Relaxed point defects in SrIn2S4 (Pnma)

Each is one defect in a periodic cell, named by the atoms that it adds and removes. Nearby atoms may have rearranged, and its site needn't be the most stable one. Unless it was free, the lattice is the bulk crystal's, which may come from another functional.

One interstitial Sr atom (In24S48Sr13, charge +1, atomic moments summing to 0.7 μB), loosely relaxed in r2SCAN+rVV10:
85
Lattice="0 -11.6401 0 -11.7128 0 0 0 0 -13.7486" pbc="T T T"
S -4.375 -10.761 -13.368
S -4.376 -2.873 -13.362
S -4.347 -6.8 -13.323
S -1 -10.538 -12.697
S -1.018 -6.793 -12.702
In -6.787 -10.686 -12.357
S -0.934 -3.018 -12.44
In -6.78 -2.905 -12.356
In -6.751 -6.79 -12.347
In -10.91 -8.678 -12.197
In -10.901 -4.907 -12.175
In -10.867 -0.967 -12.187
S -9.279 -10.659 -11.463
S -9.249 -2.914 -11.468
Sr -3.038 -8.729 -11.437
S -9.244 -6.794 -11.443
Sr -3.025 -4.858 -11.419
Sr -3.166 -0.971 -10.996
S -6.15 -8.752 -10.753
S -6.146 -4.837 -10.75
S -6.189 -0.973 -10.716
S -0.324 -8.722 -9.834
S -0.31 -4.891 -9.793
S -0.331 -0.935 -9.827
Sr -8.896 -8.729 -9.104
S -3.443 -6.792 -9.094
Sr -8.888 -4.847 -9.11
Sr -8.896 -0.967 -9.106
S -3.454 -10.637 -8.963
S -3.455 -2.938 -8.969
In -5.125 -8.688 -8.352
In -5.117 -4.885 -8.335
In -0.89 -10.652 -8.2
In -0.932 -6.788 -8.214
In -0.904 -2.924 -8.214
In -5.171 -0.97 -8.246
S -6.919 -10.664 -7.892
S -6.922 -6.781 -7.901
S -6.917 -2.915 -7.885
S -10.226 -2.909 -7.27
S -10.222 -10.663 -7.231
S -10.234 -6.789 -7.24
S -1.412 -8.695 -6.494
S -1.429 -4.861 -6.473
S -1.419 -0.975 -6.495
S -4.843 -8.69 -5.848
S -4.819 -4.867 -5.828
S -4.85 -0.97 -5.774
In -10.734 -8.689 -5.495
In -10.742 -4.871 -5.506
In -10.727 -0.985 -5.532
In -6.661 -10.648 -5.386
In -6.608 -6.776 -5.368
In -6.642 -2.929 -5.375
Sr -2.855 -10.588 -4.796
Sr -2.808 -2.94 -4.653
S -8.271 -8.703 -4.628
Sr -2.808 -6.797 -4.638
S -8.264 -4.865 -4.62
S -8.266 -0.972 -4.606
S -11.335 -10.648 -3.935
S -11.353 -6.786 -3.854
S -11.303 -2.931 -3.938
S -5.66 -10.54 -2.99
S -5.505 -6.81 -2.95
S -5.609 -3.002 -2.979
S -2.681 -0.798 -2.732
Sr -8.659 -10.651 -2.259
S -2.384 -8.732 -2.261
Sr -8.563 -6.791 -2.27
S -2.456 -4.977 -2.308
Sr -8.674 -2.916 -2.249
In -0.55 -10.403 -1.608
In -0.589 -3.237 -1.587
In -5.124 -0.937 -1.644
In -0.745 -6.796 -1.48
In -4.86 -8.719 -1.316
In -4.871 -4.89 -1.332
S -10.548 -8.648 -0.98
S -10.536 -4.946 -0.954
S -10.767 -0.876 -0.98
S -7.355 -0.975 -0.359
S -7.252 -8.742 -0.324
S -7.251 -4.849 -0.338
Sr -2.215 -1.092 -0.153

One interstitial In atom (In25S48Sr12, charge +3), loosely relaxed in r2SCAN+rVV10:
85
Lattice="0 -11.6401 0 -11.7128 0 0 0 0 -13.7486" pbc="T T T"
In -9.072 -2.91 -13.576
S -4.498 -10.709 -13.398
S -4.498 -6.75 -13.398
S -4.187 -2.909 -13.449
S -1.13 -10.647 -12.792
S -1.127 -6.812 -12.789
S -1.035 -2.909 -12.686
In -6.877 -10.647 -12.388
In -6.876 -6.816 -12.386
In -10.991 -8.732 -12.246
In -6.273 -2.913 -12.171
In -11.168 -4.979 -12.111
In -11.171 -0.84 -12.113
S -9.361 -10.695 -11.501
Sr -3.143 -8.73 -11.49
S -9.363 -6.771 -11.5
Sr -3.058 -4.884 -11.444
Sr -3.06 -0.936 -11.443
S -9.463 -2.911 -11.236
S -6.251 -8.733 -10.793
S -6.216 -4.912 -10.74
S -6.219 -0.913 -10.743
S -0.401 -8.73 -9.878
S -0.418 -4.888 -9.784
S -0.417 -0.935 -9.785
S -3.475 -10.646 -9.111
Sr -8.952 -8.732 -9.12
S -3.474 -6.816 -9.111
S -3.483 -2.911 -9.143
Sr -8.924 -4.891 -9.038
Sr -8.926 -0.93 -9.038
In -5.137 -8.73 -8.37
In -5.085 -4.875 -8.345
In -5.086 -0.947 -8.346
In -0.991 -10.626 -8.2
In -0.991 -6.834 -8.198
In -1.02 -2.911 -8.204
S -6.891 -2.91 -7.99
S -6.911 -10.653 -7.929
S -6.911 -6.809 -7.929
S -10.315 -2.91 -7.266
S -10.305 -10.642 -7.221
S -10.304 -6.817 -7.221
S -1.493 -4.86 -6.48
S -1.494 -0.96 -6.481
S -1.457 -8.731 -6.431
S -4.814 -8.73 -5.84
S -4.811 -4.852 -5.843
S -4.812 -0.969 -5.844
In -10.758 -8.729 -5.452
In -10.815 -4.85 -5.534
In -6.548 -2.911 -5.518
In -10.816 -0.97 -5.535
In -6.603 -10.632 -5.417
In -6.603 -6.827 -5.417
S -8.256 -4.891 -4.797
S -8.257 -0.928 -4.8
Sr -2.844 -10.675 -4.628
S -8.267 -8.729 -4.607
Sr -2.845 -6.784 -4.629
Sr -2.79 -2.909 -4.628
S -11.375 -2.91 -3.892
S -11.359 -10.7 -3.83
S -11.359 -6.758 -3.829
S -5.579 -10.692 -2.972
S -5.582 -6.767 -2.972
S -5.473 -2.91 -3.016
Sr -8.556 -2.91 -2.816
Sr -8.668 -10.692 -2.29
S -2.501 -8.727 -2.278
Sr -8.671 -6.767 -2.289
S -2.35 -4.858 -2.26
S -2.355 -0.956 -2.258
In -0.836 -10.568 -1.548
In -0.834 -6.887 -1.546
In -0.764 -2.906 -1.482
In -4.996 -8.73 -1.381
In -4.829 -4.848 -1.444
In -4.834 -0.972 -1.44
S -10.691 -8.73 -1.019
S -10.555 -4.705 -0.926
S -10.554 -1.112 -0.926
S -7.387 -8.728 -0.392
S -7.29 -4.703 -0.351
S -7.296 -1.117 -0.354

One interstitial In atom (In25S48Sr12, charge +1), loosely relaxed in r2SCAN+rVV10:
85
Lattice="0 -11.6401 0 -11.7128 0 0 0 0 -13.7486" pbc="T T T"
S -4.397 -10.709 -13.401
S -4.382 -6.797 -13.395
S -4.395 -2.887 -13.403
In -9.459 -0.979 -12.935
S -1.2 -10.536 -12.818
S -1.198 -3.064 -12.817
S -1.019 -6.799 -12.726
In -6.809 -6.798 -12.419
In -6.672 -10.543 -12.311
In -6.674 -3.051 -12.317
In -10.933 -8.726 -12.249
In -10.931 -4.875 -12.246
In -0.133 -0.978 -12.023
S -9.279 -6.801 -11.488
S -9.092 -10.464 -11.424
Sr -3.059 -8.696 -11.448
Sr -3.06 -4.899 -11.447
S -9.094 -3.134 -11.424
Sr -3.339 -0.979 -11.397
S -6.257 -0.978 -10.772
S -6.072 -8.653 -10.747
S -6.068 -4.943 -10.749
S -0.334 -8.77 -9.867
S -0.339 -4.827 -9.866
S -0.454 -0.981 -9.649
Sr -8.967 -0.98 -9.161
S -3.48 -10.674 -9.099
Sr -8.859 -8.709 -9.083
S -3.413 -6.798 -9.079
Sr -8.856 -4.889 -9.082
S -3.477 -2.923 -9.097
In -5.075 -8.735 -8.329
In -0.927 -6.797 -8.288
In -5.075 -4.861 -8.331
In -5.145 -0.978 -8.327
In -1.009 -10.625 -8.156
In -1.01 -2.974 -8.152
S -6.908 -10.685 -7.92
S -6.867 -6.799 -7.884
S -6.91 -2.913 -7.919
S -10.279 -10.671 -7.277
S -10.256 -6.799 -7.266
S -10.278 -2.926 -7.277
S -1.46 -8.702 -6.496
S -1.461 -4.898 -6.493
S -1.465 -0.979 -6.431
S -4.795 -8.756 -5.821
S -4.795 -4.842 -5.822
S -4.799 -0.979 -5.826
In -10.752 -8.717 -5.534
In -10.753 -4.881 -5.533
In -10.755 -0.98 -5.524
In -6.591 -10.684 -5.405
In -6.585 -6.801 -5.376
In -6.589 -2.919 -5.406
S -8.24 -8.728 -4.665
S -8.241 -4.872 -4.667
S -8.244 -0.98 -4.686
Sr -2.794 -10.672 -4.619
Sr -2.803 -6.799 -4.608
Sr -2.794 -2.926 -4.618
S -11.37 -10.621 -3.972
S -11.372 -2.976 -3.97
S -11.345 -6.799 -3.889
S -5.516 -10.694 -2.964
S -5.508 -6.8 -2.996
S -5.513 -2.903 -2.966
Sr -8.616 -10.648 -2.387
Sr -8.616 -2.953 -2.389
S -2.395 -8.729 -2.276
Sr -8.645 -6.8 -2.286
S -2.39 -4.869 -2.275
S -2.341 -0.978 -2.289
In -0.696 -10.624 -1.583
In -0.693 -2.974 -1.579
In -0.722 -6.8 -1.496
S -10.648 -0.978 -1.499
In -4.883 -8.723 -1.39
In -4.879 -4.874 -1.392
In -4.748 -0.979 -1.443
S -10.621 -8.754 -1.031
S -10.621 -4.846 -1.029
S -7.277 -8.745 -0.399
S -7.275 -4.854 -0.401
S -7.348 -0.987 -0.369

One interstitial In atom (In25S48Sr12, charge +2, atomic moments summing to 0.6 μB), relaxed in r2SCAN+rVV10:
85
Lattice="0 -11.6401 0 -11.7128 0 0 0 0 -13.7486" pbc="T T T"
In -9.146 -2.91 -13.613
S -4.474 -10.694 -13.383
S -4.469 -6.766 -13.385
S -4.204 -2.909 -13.436
S -1.146 -10.627 -12.744
S -1.145 -6.834 -12.741
S -1.021 -2.909 -12.694
In -6.864 -10.651 -12.4
In -6.861 -6.812 -12.4
In -10.997 -8.731 -12.242
In -6.337 -2.912 -12.208
In -11.169 -4.995 -12.126
In -11.171 -0.826 -12.128
S -9.353 -10.691 -11.497
Sr -3.141 -8.728 -11.473
S -9.353 -6.773 -11.498
Sr -3.062 -4.878 -11.445
Sr -3.063 -0.94 -11.445
S -9.444 -2.912 -11.232
S -6.254 -8.732 -10.79
S -6.206 -4.905 -10.743
S -6.208 -0.92 -10.743
S -0.39 -8.732 -9.867
S -0.42 -4.88 -9.789
S -0.417 -0.94 -9.788
S -3.476 -10.649 -9.108
Sr -8.947 -8.731 -9.133
S -3.477 -6.811 -9.106
Sr -8.916 -4.886 -9.052
S -3.48 -2.909 -9.129
Sr -8.92 -0.936 -9.053
In -5.137 -8.731 -8.371
In -5.09 -4.871 -8.346
In -5.091 -0.948 -8.347
In -0.991 -10.631 -8.206
In -0.992 -6.83 -8.208
In -1.01 -2.91 -8.199
S -6.893 -2.91 -7.968
S -6.911 -10.652 -7.922
S -6.91 -6.809 -7.923
S -10.297 -10.649 -7.25
S -10.299 -6.81 -7.253
S -10.308 -2.91 -7.258
S -1.49 -4.86 -6.478
S -1.489 -0.96 -6.478
S -1.463 -8.73 -6.448
S -4.804 -8.731 -5.843
S -4.806 -4.858 -5.844
S -4.807 -0.963 -5.844
In -10.754 -8.73 -5.49
In -10.808 -4.863 -5.53
In -6.55 -2.911 -5.49
In -10.807 -0.957 -5.528
In -6.598 -10.633 -5.407
In -6.597 -6.827 -5.408
S -8.256 -4.892 -4.787
S -8.256 -0.928 -4.784
Sr -2.826 -10.669 -4.607
S -8.262 -8.729 -4.625
Sr -2.826 -6.79 -4.606
Sr -2.802 -2.909 -4.623
S -11.357 -10.674 -3.87
S -11.353 -6.784 -3.872
S -11.378 -2.909 -3.896
S -5.568 -10.681 -2.973
S -5.571 -6.776 -2.973
S -5.498 -2.909 -3.015
Sr -8.562 -2.912 -2.772
Sr -8.674 -10.681 -2.293
S -2.452 -8.727 -2.255
Sr -8.676 -6.779 -2.292
S -2.385 -4.851 -2.266
S -2.385 -0.964 -2.267
In -0.78 -10.617 -1.519
In -0.78 -6.839 -1.517
In -0.774 -2.907 -1.495
In -4.951 -8.729 -1.378
In -4.85 -4.853 -1.426
In -4.851 -0.965 -1.425
S -10.676 -8.73 -1.008
S -10.657 -4.836 -0.965
S -10.657 -0.981 -0.966
S -7.36 -8.731 -0.4
S -7.289 -4.744 -0.351
S -7.291 -1.08 -0.356

S in place of one Sr atom (In24S49Sr11, charge +2), loosely relaxed in r2SCAN+rVV10:
84
Lattice="0 -11.6401 0 -11.7128 0 0 0 0 -13.7486" pbc="T T T"
S -4.416 -10.681 -13.364
S -4.408 -6.811 -13.391
S -4.413 -2.937 -13.352
S -1.034 -10.663 -12.742
S -1.036 -6.812 -12.675
S -1.03 -2.94 -12.707
In -6.818 -10.702 -12.391
In -6.814 -6.793 -12.401
In -6.796 -2.93 -12.351
In -10.955 -8.762 -12.29
In -10.931 -4.862 -12.293
In -10.934 -0.984 -12.306
S -9.311 -10.683 -11.492
Sr -3.045 -8.753 -11.53
S -9.326 -6.815 -11.495
Sr -3.06 -4.864 -11.506
S -9.284 -2.937 -11.505
Sr -3.031 -0.984 -11.513
S -6.229 -8.742 -10.782
S -6.217 -4.899 -10.736
S -6.195 -0.966 -10.73
S -0.31 -4.774 -9.883
S -0.294 -1.025 -9.905
S -0.397 -8.725 -9.792
S -3.43 -10.684 -9.116
Sr -8.911 -8.747 -9.15
S -3.457 -6.813 -9.113
Sr -8.925 -4.89 -9.124
S -3.459 -2.929 -9.14
Sr -8.895 -1 -9.139
In -5.107 -8.784 -8.506
In -0.882 -10.787 -8.363
In -0.971 -6.637 -8.397
In -5.113 -4.854 -8.357
In -5.11 -1.005 -8.37
In -1 -2.876 -8.205
S -6.949 -2.967 -7.899
S -6.867 -10.612 -7.802
S -6.84 -6.901 -7.778
S -10.245 -10.66 -7.257
S -10.387 -6.901 -7.219
S -10.298 -2.928 -7.24
S -1.511 -4.865 -6.512
S -1.463 -0.908 -6.542
S -1.488 -8.824 -6.359
S -4.805 -0.998 -5.873
S -4.582 -8.859 -5.849
S -4.799 -4.833 -5.832
In -10.852 -4.859 -5.495
In -10.817 -0.98 -5.481
In -10.49 -8.804 -5.392
In -6.595 -2.863 -5.383
In -6.593 -10.85 -5.282
S -2.886 -9.85 -5.345
In -6.707 -6.555 -5.294
S -8.079 -8.713 -4.593
S -8.355 -4.805 -4.597
Sr -2.801 -2.74 -4.56
S -8.298 -1.016 -4.618
Sr -2.796 -6.707 -4.512
S -11.216 -10.675 -3.869
S -11.427 -6.857 -3.931
S -11.422 -2.92 -3.889
S -5.496 -6.819 -3.032
S -5.529 -2.93 -2.977
S -5.581 -10.698 -2.943
Sr -8.631 -10.693 -2.209
S -2.406 -8.721 -2.236
Sr -8.673 -6.805 -2.219
S -2.408 -4.846 -2.222
Sr -8.676 -2.909 -2.23
S -2.397 -0.973 -2.187
In -0.794 -10.686 -1.578
In -0.773 -6.806 -1.456
In -0.798 -2.877 -1.47
In -4.906 -8.772 -1.377
In -4.893 -4.858 -1.372
In -4.883 -0.986 -1.381
S -10.675 -8.733 -1.054
S -10.682 -4.88 -1.068
S -10.662 -0.976 -1.051
S -7.308 -8.731 -0.367
S -7.305 -4.872 -0.386
S -7.289 -1.004 -0.349

S in place of one Sr atom (In24S49Sr11, charge +4), loosely relaxed in r2SCAN+rVV10:
84
Lattice="0 -11.6401 0 -11.7128 0 0 0 0 -13.7486" pbc="T T T"
S -4.429 -10.667 -13.41
S -4.433 -6.805 -13.392
S -4.43 -2.929 -13.378
S -1.021 -10.672 -12.725
S -1.014 -6.809 -12.672
S -1.008 -2.954 -12.668
In -6.827 -10.682 -12.419
In -6.809 -6.789 -12.372
In -6.8 -2.935 -12.364
In -10.932 -8.761 -12.311
In -10.89 -4.872 -12.319
In -10.92 -0.989 -12.302
Sr -3.028 -8.738 -11.596
Sr -3.056 -4.876 -11.557
Sr -3.014 -0.986 -11.614
S -9.316 -10.683 -11.485
S -9.3 -6.819 -11.489
S -9.276 -2.942 -11.493
S -6.273 -8.759 -10.751
S -6.237 -0.957 -10.762
S -6.236 -4.876 -10.684
S -0.268 -4.858 -9.889
S -0.315 -1.056 -9.895
S -0.354 -8.718 -9.807
S -3.42 -10.65 -9.251
S -3.456 -2.945 -9.207
Sr -8.924 -8.771 -9.112
S -3.449 -6.812 -9.132
Sr -8.908 -4.878 -9.092
Sr -8.902 -0.995 -9.14
In -0.913 -10.753 -8.488
In -5.078 -8.77 -8.531
In -5.035 -0.986 -8.524
In -0.983 -6.693 -8.373
In -5.089 -4.869 -8.356
In -1.015 -3.006 -8.353
S -6.807 -2.797 -7.754
S -6.719 -10.745 -7.687
S -6.849 -6.914 -7.738
S -10.35 -10.733 -7.207
S -10.423 -6.925 -7.184
S -10.387 -2.859 -7.211
S -1.725 -0.957 -6.62
S -1.551 -4.869 -6.541
S -1.646 -9.065 -6.342
S -3.677 -0.645 -6.19
S -4.683 -8.718 -5.874
S -4.796 -4.82 -5.829
In -10.923 -4.875 -5.491
In -10.688 -8.815 -5.361
In -10.577 -1.002 -5.374
In -6.725 -6.574 -5.256
In -6.708 -3.074 -5.276
In -6.788 -10.571 -5.21
S -3.119 -9.833 -5.189
S -8.244 -8.655 -4.552
S -8.418 -4.833 -4.577
S -8.149 -1.003 -4.56
Sr -2.8 -6.707 -4.483
Sr -2.737 -2.88 -4.43
S -11.263 -10.74 -3.86
S -11.484 -6.845 -3.915
S -11.418 -2.905 -3.898
S -5.418 -10.703 -3.131
S -5.493 -2.882 -3.053
S -5.535 -6.79 -3.015
Sr -8.679 -10.683 -2.154
S -2.425 -8.714 -2.229
Sr -8.713 -6.796 -2.159
S -2.419 -4.855 -2.175
Sr -8.699 -2.915 -2.163
S -2.401 -0.986 -2.173
In -0.829 -10.691 -1.543
In -4.915 -8.763 -1.402
In -0.79 -6.815 -1.439
In -4.914 -4.847 -1.367
In -0.799 -2.879 -1.418
In -4.882 -0.965 -1.385
S -10.698 -8.748 -1.073
S -10.704 -4.864 -1.081
S -10.672 -0.984 -1.045
S -7.299 -8.738 -0.39
S -7.304 -4.856 -0.372
S -7.276 -0.981 -0.391

S in place of one Sr atom (In24S49Sr11, charge -2), relaxed in r2SCAN+rVV10:
84
Lattice="0 -11.6401 0 -11.7128 0 0 0 0 -13.7486" pbc="T T T"
S -4.396 -6.796 -13.362
S -4.424 -10.666 -13.339
S -4.423 -2.942 -13.32
S -1.042 -10.669 -12.773
S -1.053 -6.777 -12.713
S -1.033 -2.967 -12.654
In -6.811 -10.662 -12.375
In -6.8 -6.798 -12.398
In -6.825 -2.942 -12.372
In -10.97 -8.751 -12.291
In -10.957 -4.871 -12.262
In -10.988 -0.966 -12.262
S -9.308 -10.676 -11.497
Sr -3.039 -8.739 -11.489
S -9.306 -6.793 -11.518
Sr -3.069 -4.871 -11.477
S -9.32 -2.921 -11.49
Sr -3.037 -0.969 -11.524
S -6.203 -8.732 -10.764
S -6.218 -4.878 -10.781
S -6.207 -0.977 -10.774
S -0.317 -8.688 -9.9
S -0.363 -4.89 -9.84
S -0.365 -0.965 -9.838
S -3.46 -10.683 -9.153
Sr -8.9 -8.708 -9.145
S -3.467 -6.788 -9.138
Sr -8.958 -4.86 -9.15
S -3.472 -2.917 -9.148
Sr -8.928 -0.957 -9.138
In -5.102 -8.748 -8.359
In -5.142 -4.87 -8.361
In -5.175 -0.975 -8.404
In -0.923 -10.567 -8.288
In -1.006 -2.978 -8.28
In -0.953 -6.784 -8.173
S -7.012 -2.987 -8.003
S -6.912 -10.67 -7.894
S -6.932 -6.785 -7.949
S -10.21 -10.598 -7.302
S -10.344 -2.851 -7.266
S -10.235 -6.734 -7.236
S -1.427 -8.665 -6.549
S -1.355 -0.734 -6.459
S -1.503 -4.793 -6.445
S -4.801 -8.72 -5.862
S -4.944 -1.162 -5.938
S -4.823 -4.871 -5.85
In -10.767 -8.719 -5.501
In -10.805 -4.806 -5.489
In -6.66 -2.966 -5.464
In -10.665 -0.888 -5.459
In -6.425 -10.699 -5.357
In -6.58 -6.847 -5.424
S -2.382 -11.405 -5.029
S -8.223 -8.732 -4.645
Sr -2.811 -6.899 -4.601
S -8.284 -4.852 -4.642
S -8.233 -0.985 -4.628
Sr -2.804 -2.643 -4.507
S -11.382 -6.771 -3.89
S -11.394 -2.859 -3.884
S -11.098 -10.624 -3.803
S -5.517 -6.795 -2.973
S -5.526 -2.919 -2.97
S -5.577 -10.699 -2.922
Sr -8.66 -6.807 -2.3
S -2.4 -4.856 -2.262
Sr -8.661 -2.907 -2.284
Sr -8.588 -10.675 -2.231
S -2.395 -8.724 -2.22
S -2.391 -1.061 -1.926
In -0.804 -10.697 -1.638
In -0.785 -6.821 -1.488
In -4.869 -8.748 -1.4
In -4.883 -4.847 -1.383
In -0.739 -2.946 -1.439
In -4.909 -0.993 -1.361
S -10.646 -8.72 -1.034
S -10.657 -4.864 -1.035
S -10.641 -0.995 -1.013
S -7.291 -8.714 -0.374
S -7.309 -4.86 -0.403
S -7.303 -1.003 -0.345

S in place of one Sr atom (In24S49Sr11, charge +1, atomic moments summing to 0.7 μB), loosely relaxed in r2SCAN+rVV10:
84
Lattice="0 -11.6401 0 -11.7128 0 0 0 0 -13.7486" pbc="T T T"
S -4.418 -10.682 -13.359
S -4.412 -6.797 -13.38
S -4.412 -2.927 -13.348
S -1.035 -10.667 -12.744
S -1.033 -6.793 -12.665
S -1.032 -2.939 -12.705
In -6.819 -10.701 -12.39
In -6.816 -6.787 -12.398
In -6.798 -2.927 -12.356
In -10.961 -8.756 -12.279
In -10.93 -4.858 -12.285
In -10.94 -0.981 -12.3
S -9.311 -10.682 -11.49
Sr -3.037 -8.748 -11.539
S -9.317 -6.81 -11.485
Sr -3.058 -4.857 -11.504
S -9.285 -2.937 -11.497
Sr -3.028 -0.985 -11.517
S -6.229 -8.743 -10.78
S -6.22 -4.89 -10.734
S -6.197 -0.974 -10.734
S -0.31 -4.776 -9.873
S -0.293 -1.024 -9.903
S -0.388 -8.731 -9.807
S -3.43 -10.694 -9.14
Sr -8.91 -8.757 -9.14
S -3.455 -6.812 -9.127
Sr -8.918 -4.892 -9.111
S -3.449 -2.933 -9.137
Sr -8.897 -1.002 -9.129
In -5.109 -8.804 -8.504
In -0.971 -6.653 -8.39
In -5.105 -4.858 -8.352
In -5.105 -1.01 -8.371
In -0.891 -10.784 -8.347
In -0.977 -2.884 -8.195
S -6.934 -2.969 -7.9
S -6.878 -10.647 -7.833
S -6.842 -6.899 -7.777
S -10.253 -10.663 -7.254
S -10.382 -6.907 -7.223
S -10.275 -2.947 -7.238
S -1.508 -4.883 -6.501
S -1.453 -0.945 -6.546
S -1.497 -8.847 -6.415
S -4.613 -8.825 -5.896
S -4.806 -0.998 -5.869
S -4.794 -4.843 -5.826
In -10.847 -4.867 -5.493
In -10.812 -0.984 -5.494
S -2.93 -9.88 -5.414
In -10.542 -8.797 -5.386
In -6.592 -2.867 -5.382
In -6.588 -10.83 -5.305
In -6.701 -6.565 -5.284
S -8.1 -8.71 -4.605
S -8.345 -4.801 -4.597
Sr -2.798 -2.751 -4.566
S -8.295 -1.009 -4.62
Sr -2.782 -6.756 -4.498
S -11.225 -10.682 -3.864
S -11.398 -6.845 -3.912
S -11.415 -2.922 -3.891
S -5.586 -10.685 -2.953
S -5.503 -6.804 -3.012
S -5.531 -2.921 -2.975
Sr -8.633 -10.684 -2.216
S -2.402 -8.694 -2.183
Sr -8.682 -6.8 -2.217
S -2.407 -4.838 -2.229
Sr -8.681 -2.905 -2.23
S -2.4 -0.971 -2.191
In -0.811 -10.665 -1.579
In -0.791 -2.874 -1.469
In -4.896 -8.765 -1.375
In -0.772 -6.799 -1.443
In -4.892 -4.85 -1.37
In -4.883 -0.975 -1.387
S -10.683 -4.866 -1.054
S -10.668 -8.729 -1.04
S -10.663 -0.969 -1.047
S -7.3 -8.726 -0.365
S -7.303 -4.863 -0.384
S -7.292 -0.998 -0.356

S in place of one Sr atom (In24S49Sr11, charge +3, atomic moments summing to 0.7 μB), loosely relaxed in r2SCAN+rVV10:
84
Lattice="0 -11.6401 0 -11.7128 0 0 0 0 -13.7486" pbc="T T T"
S -4.432 -10.674 -13.4
S -4.438 -6.799 -13.377
S -4.433 -2.929 -13.379
S -1.019 -10.676 -12.721
S -1.013 -2.945 -12.665
S -1.002 -6.796 -12.647
In -6.829 -10.688 -12.415
In -6.816 -6.786 -12.373
In -6.806 -2.936 -12.366
In -10.934 -8.761 -12.285
In -10.899 -4.863 -12.285
In -10.931 -0.984 -12.283
Sr -3.02 -8.738 -11.6
Sr -3.051 -4.878 -11.562
Sr -3.017 -0.989 -11.603
S -9.312 -10.689 -11.479
S -9.297 -6.816 -11.478
S -9.28 -2.934 -11.485
S -6.281 -8.764 -10.759
S -6.246 -0.969 -10.76
S -6.249 -4.876 -10.696
S -0.264 -4.818 -9.858
S -0.328 -1.037 -9.871
S -0.346 -8.719 -9.802
S -3.437 -10.662 -9.28
S -3.468 -2.986 -9.252
S -3.453 -6.816 -9.165
Sr -8.929 -8.779 -9.099
Sr -8.913 -4.876 -9.077
Sr -8.913 -1 -9.124
In -5.082 -8.801 -8.541
In -5.04 -1.03 -8.519
In -0.967 -10.738 -8.437
In -0.991 -6.68 -8.375
In -5.09 -4.89 -8.362
In -1.057 -2.965 -8.301
S -6.857 -6.917 -7.759
S -6.838 -2.85 -7.777
S -6.759 -10.768 -7.718
S -10.368 -10.747 -7.204
S -10.408 -6.905 -7.194
S -10.393 -2.856 -7.195
S -1.822 -0.974 -6.622
S -1.556 -4.882 -6.52
S -1.569 -8.913 -6.445
S -3.841 -0.839 -6.237
S -4.658 -8.69 -5.947
S -4.794 -4.839 -5.832
In -10.919 -4.875 -5.491
In -10.704 -8.8 -5.378
In -10.567 -0.995 -5.371
In -6.699 -6.601 -5.271
In -6.691 -3.087 -5.293
In -6.711 -10.568 -5.239
S -3.022 -9.721 -5.25
S -8.223 -8.67 -4.577
S -8.401 -4.841 -4.586
S -8.12 -1.001 -4.574
Sr -2.79 -6.741 -4.451
Sr -2.743 -2.894 -4.436
S -11.277 -10.725 -3.865
S -11.447 -6.836 -3.891
S -11.412 -2.897 -3.892
S -5.409 -10.683 -3.114
S -5.532 -6.795 -3.005
S -5.495 -2.89 -3.046
Sr -8.67 -10.68 -2.18
Sr -8.709 -6.794 -2.176
S -2.409 -4.851 -2.162
Sr -8.694 -2.912 -2.18
S -2.397 -0.988 -2.172
S -2.398 -8.685 -2.128
In -0.83 -10.68 -1.54
In -4.907 -8.756 -1.39
In -0.769 -6.803 -1.411
In -4.91 -4.851 -1.367
In -0.789 -2.869 -1.415
In -4.881 -0.963 -1.391
S -10.692 -4.853 -1.053
S -10.677 -8.746 -1.048
S -10.663 -0.976 -1.034
S -7.297 -8.74 -0.392
S -7.307 -4.853 -0.38
S -7.278 -0.981 -0.399

S in place of one Sr atom (In24S49Sr11, charge -1, atomic moments summing to 0.7 μB), loosely relaxed in r2SCAN+rVV10:
84
Lattice="0 -11.6401 0 -11.7128 0 0 0 0 -13.7486" pbc="T T T"
S -4.402 -6.794 -13.357
S -4.42 -10.664 -13.341
S -4.42 -2.938 -13.334
S -1.038 -10.674 -12.748
S -1.039 -6.78 -12.72
S -1.023 -2.961 -12.647
In -6.813 -10.659 -12.379
In -6.801 -6.791 -12.386
In -6.82 -2.934 -12.378
In -10.956 -8.746 -12.296
In -10.933 -4.87 -12.277
In -10.974 -0.967 -12.259
S -9.307 -10.674 -11.491
Sr -3.036 -8.73 -11.498
S -9.296 -6.792 -11.509
Sr -3.062 -4.87 -11.484
S -9.313 -2.916 -11.484
Sr -3.039 -0.969 -11.523
S -6.208 -8.726 -10.757
S -6.214 -4.856 -10.763
S -6.204 -0.974 -10.772
S -0.305 -8.691 -9.897
S -0.328 -4.927 -9.861
S -0.365 -0.975 -9.83
S -3.454 -10.659 -9.157
Sr -8.903 -8.71 -9.13
S -3.459 -6.782 -9.135
Sr -8.92 -4.839 -9.133
S -3.454 -2.908 -9.142
Sr -8.905 -0.953 -9.138
In -5.11 -8.721 -8.363
In -5.116 -4.856 -8.356
In -0.976 -3.031 -8.352
In -5.141 -0.935 -8.414
In -0.931 -10.565 -8.31
In -0.957 -6.801 -8.177
S -6.91 -10.663 -7.884
S -6.927 -6.759 -7.932
S -6.94 -2.922 -7.923
S -10.238 -10.65 -7.277
S -10.35 -2.835 -7.263
S -10.242 -6.743 -7.241
S -1.432 -8.688 -6.548
S -1.484 -4.798 -6.468
S -1.428 -0.775 -6.518
S -4.808 -8.698 -5.864
S -4.85 -1.049 -5.915
S -4.795 -4.854 -5.838
In -10.774 -8.724 -5.502
In -10.794 -4.817 -5.492
In -10.647 -0.912 -5.453
In -6.585 -6.828 -5.409
In -6.613 -2.972 -5.392
In -6.47 -10.637 -5.349
S -2.569 -11.48 -5.143
S -8.253 -8.726 -4.636
Sr -2.803 -6.919 -4.589
S -8.278 -4.855 -4.634
S -8.2 -0.986 -4.628
Sr -2.794 -2.77 -4.499
S -11.223 -10.659 -3.855
S -11.385 -6.777 -3.895
S -11.394 -2.86 -3.902
S -5.523 -6.793 -2.973
S -5.52 -2.914 -2.969
S -5.587 -10.692 -2.93
Sr -8.626 -10.674 -2.25
Sr -8.663 -6.804 -2.283
Sr -8.662 -2.91 -2.268
S -2.402 -8.739 -2.212
S -2.405 -4.864 -2.249
S -2.393 -1.063 -1.981
In -0.818 -10.703 -1.592
In -0.789 -6.834 -1.491
In -4.879 -8.749 -1.397
In -4.892 -4.858 -1.372
In -0.748 -2.938 -1.429
In -4.905 -0.975 -1.355
S -10.657 -8.737 -1.047
S -10.665 -4.857 -1.049
S -10.651 -0.99 -1.019
S -7.296 -8.716 -0.371
S -7.312 -4.858 -0.392
S -7.305 -0.994 -0.352
